Relaxed structures from a DFT study of a free-standing 0.63 nm diameter [110] nanowire of NiSi2 (Fm-3m); 9 atoms per repeat

They can include metastable forms, forms that only their symmetry keeps from distorting, and reference structures, such as a clean host or a free molecule. Many lattices were held, and may come from another functional.

A wire (3 Ni and 6 Si atoms), relaxed in PBEsol:
9
Lattice="3.8064 0 0 0 16 0 0 -8 13.8564" pbc="T F F"
Si 1.903 3.753 4.651
Ni 0 4.809 5.285
Si 0 2.632 5.961
Si 1.903 5.907 5.96
Si 1.903 1.771 7.454
Si 0 4.889 7.557
Ni 0 2.72 8.238
Ni 1.903 5.798 8.199
Si 1.903 3.723 9.049

A wire (3 Ni and 6 Si atoms), relaxed in r2SCAN:
9
Lattice="3.8064 0 0 0 16 0 0 -8 13.8564" pbc="T F F"
Si 1.903 3.809 4.582
Ni 0 4.805 5.28
Si 1.903 5.919 5.941
Si 0 2.67 5.989
Si 1.903 1.725 7.531
Si 0 4.855 7.533
Ni 0 2.715 8.238
Ni 1.903 5.791 8.194
Si 1.903 3.711 9.067
